Relaxed structures from a DFT study of interstitial H in a stack of monoclinic HfO2(010) between Mo(110) electrodes

They can include metastable forms and reference structures, such as a clean host or a free molecule. Learned potentials proposed many of the starting structures, and made any amorphous part.

A periodic cell (HHf56Mo75O112), relaxed in HSE06:
244
Lattice="10.59 0 0 -1.6816 10.0883 0 0.6864 0.2743 29.7696" pbc="T T T"
Mo 3.651 1.62 0.018
Mo 6.484 2.223 0.014
Mo 6.813 7.632 0.049
Mo 9.129 2.879 0.074
Mo 1.232 3.583 0.065
Mo 1.689 8.894 0.107
Mo 9.006 0.206 0.189
Mo 6.686 5.007 0.185
Mo 1.381 6.325 0.157
Mo 4.961 0.578 2.15
Mo 7.605 1.23 2.176
Mo -0.202 1.911 2.247
Mo 2.466 2.584 2.207
Mo 5.163 3.258 2.163
Mo 7.921 3.955 2.182
Mo -0.031 4.587 2.21
Mo 2.731 5.288 2.168
Mo 5.401 5.932 2.186
Mo 8.16 6.678 2.219
Mo 0.254 7.249 2.213
Mo 3.025 7.977 2.16
Mo 5.709 8.646 2.183
Mo 8.436 9.338 2.217
Mo 0.545 9.985 2.191
Mo 8.868 0.228 4.419
Mo 1 0.906 4.392
Mo 3.707 1.585 4.371
Mo 6.425 2.262 4.373
Mo 9.112 2.918 4.406
Mo 1.251 3.595 4.391
Mo 3.956 4.271 4.368
Mo 6.664 4.95 4.397
Mo 9.381 5.6 4.42
Mo 1.5 6.263 4.38
Mo 4.222 6.959 4.378
Mo 6.937 7.628 4.375
Mo -0.947 8.309 4.436
Mo 1.769 8.97 4.356
Mo 4.473 9.647 4.397
Mo 2.967 7.935 6.522
Mo 4.956 0.54 6.56
Mo 7.653 1.242 6.578
Mo 10.359 1.896 6.619
Mo 2.533 2.6 6.564
Mo 5.204 3.256 6.584
Mo 7.91 3.933 6.617
Mo 0.023 4.607 6.598
Mo 2.722 5.274 6.56
Mo 5.47 5.96 6.592
Mo 0.293 7.311 6.589
Mo 5.691 8.63 6.624
Mo 8.411 9.306 6.624
Mo 0.558 10.011 6.598
Mo 8.135 6.609 6.671
Mo 4.028 7.018 8.623
Mo 1.126 0.894 8.663
Mo 6.351 2.239 8.659
Mo 9.171 2.848 8.707
Mo 1.399 3.519 8.712
Mo 9.518 5.58 8.719
Mo 1.801 8.949 8.683
Mo 4.53 9.68 8.741
Mo 8.776 0.187 8.765
Mo 3.816 1.652 8.827
Mo 3.937 4.337 8.775
Mo -0.916 8.292 8.758
Mo 6.47 5.011 8.85
Mo 1.417 6.159 8.888
Mo 7.033 7.614 8.86
O 3.498 8.521 10.238
O 6.814 3.485 10.345
O 9.412 4.195 10.349
O 0.446 9.174 10.337
O 9.054 1.473 10.49
O 6.753 6.241 10.623
O 3.577 1.455 10.822
O 1.474 6.449 10.938
Hf 0.03 2.648 11.241
Hf 5.104 7.389 11.166
Hf -0.271 7.393 11.326
Hf 5.227 2.558 11.359
Hf 2.687 4.931 11.554
Hf 7.919 4.754 11.684
Hf 2.112 9.738 11.68
Hf 7.429 9.916 11.749
O 0.238 0.848 12.266
O 5.516 0.765 12.287
O 4.433 5.889 12.303
O 9.645 5.863 12.413
O 1.343 3.556 12.594
O 6.005 8.534 12.65
O 9.273 3.419 12.846
O 3.98 3.484 12.806
O 6.605 3.489 12.835
O 0.716 8.473 12.825
O 8.627 8.504 12.791
O 3.306 8.479 12.964
O 8.113 0.844 13.209
O 7.132 5.899 13.249
O 2.86 0.782 13.257
O 1.959 5.827 13.386
Hf 4.68 9.841 13.846
Hf -0.579 9.862 13.83
Hf 0.147 4.871 13.855
Hf 5.394 4.891 13.859
Hf 2.752 2.541 14.241
Hf 8.032 2.586 14.3
Hf 1.992 7.605 14.34
Hf 7.282 7.627 14.286
O 0.99 1.547 14.879
O 6.291 1.518 14.933
O 0.138 6.608 14.94
O 5.418 6.641 14.928
O 4.178 3.973 15.347
O 8.689 9.018 15.329
O 1.539 3.931 15.396
O 9.486 3.983 15.355
O 3.401 9.014 15.431
O 6.055 9.006 15.397
O 6.819 3.977 15.458
O 0.732 9.013 15.462
O 3.649 1.574 15.831
O 8.955 1.563 15.829
O 8.121 6.597 15.838
O 2.773 6.597 15.975
Hf 0.127 2.592 16.436
Hf 5.436 2.571 16.461
Hf -0.698 7.639 16.468
Hf 4.594 7.62 16.505
Hf 2.885 4.766 16.816
Hf 8.143 4.838 16.89
Hf 2.02 9.9 16.892
Hf 7.308 9.893 16.875
O 10.75 0.848 17.519
O 4.628 5.842 17.535
O 5.449 0.849 17.557
O 9.958 5.882 17.55
O 1.415 3.528 17.927
O 5.874 8.508 17.941
O 4.069 3.444 18.033
O 6.723 3.449 17.953
O 9.362 3.459 18.026
O 0.592 8.5 17.979
O 8.52 8.516 18.012
O 3.227 8.524 18.087
O 2.801 0.834 18.44
O 8.094 0.829 18.422
O 7.276 5.88 18.431
O 2.126 5.842 18.6
Hf 0.146 4.83 19.104
Hf 5.526 4.839 19.071
Hf -0.664 9.915 19.056
Hf 4.662 9.9 19.079
H 2.631 5.535 19.372
Hf 2.786 2.574 19.514
Hf 8.078 2.576 19.501
Hf 7.236 7.63 19.501
Hf 1.914 7.791 19.571
O 1.015 1.582 20.113
O 0.2 6.625 20.133
O 5.48 6.596 20.144
O 6.323 1.551 20.162
O 4.209 3.997 20.546
O 9.498 3.979 20.528
O 8.655 9.014 20.516
O 1.573 4.005 20.616
O 6.864 3.972 20.631
O 3.351 9.046 20.583
O 6.002 9.008 20.638
O 0.699 9.071 20.662
O 8.983 1.549 21.008
O 2.834 6.591 21.005
O 8.123 6.591 21.023
O 3.663 1.582 21.059
Hf 0.144 2.599 21.683
Hf 5.443 2.608 21.684
Hf -0.733 7.639 21.681
Hf 4.584 7.621 21.696
Hf 8.137 4.849 22.124
Hf 7.289 9.893 22.093
Hf 2.867 4.86 22.157
Hf 2.002 9.921 22.156
O 10.759 0.827 22.696
O 9.91 5.871 22.714
O 5.445 0.867 22.765
O 4.628 5.877 22.76
O 9.381 3.435 23.144
O 1.466 3.495 23.138
O 6.744 3.462 23.146
O 0.545 8.535 23.161
O 3.193 8.513 23.239
O 5.83 8.505 23.179
O 8.481 8.492 23.177
O 4.104 3.479 23.271
O 8.099 0.804 23.619
O 2.871 0.813 23.707
O 2.005 5.916 23.676
O 7.273 5.891 23.673
Hf 5.539 4.836 24.331
Hf 0.212 4.886 24.264
Hf -0.704 9.914 24.28
Hf 4.603 9.91 24.297
Hf 2.86 2.581 24.737
Hf 8.172 2.557 24.696
Hf 1.86 7.672 24.745
Hf 7.188 7.666 24.719
O 1.087 1.616 25.196
O 0.113 6.652 25.275
O 6.436 1.507 25.394
O 5.425 6.597 25.378
O 9.522 4.006 25.585
O 8.537 9.061 25.657
O 6.932 3.898 25.809
O 4.301 4.031 25.849
O 3.254 9.048 25.778
O 1.626 3.941 25.917
O 0.574 8.998 25.892
O 5.885 8.989 25.91
O 9.245 1.493 26.122
O 3.897 1.66 26.258
O 2.72 6.643 26.328
O 8.014 6.683 26.305
Hf 4.453 7.66 26.842
Hf 0.354 2.563 26.938
Hf 9.737 7.694 26.903
Hf 5.69 2.572 27.042
Hf 8.291 4.842 27.203
Hf 2.966 4.856 27.252
Hf 6.977 10.077 27.274
Hf 1.559 10.151 27.292
O 1.509 1.026 27.634
O 10.037 5.836 27.654
O 9.356 3.281 27.944
O 7.191 1.327 27.955
O 4.54 5.993 28.088
O 6.65 4.099 28.328
O 8.514 9.088 28.345
O 4.958 0.327 28.443
Mo 10.06 6.039 29.634
Mo 5.02 9.991 29.587
Mo 1.716 1.289 29.662
Mo 4.582 4.485 29.689
Mo -0.297 8.56 29.713
Mo 5 7.294 29.755
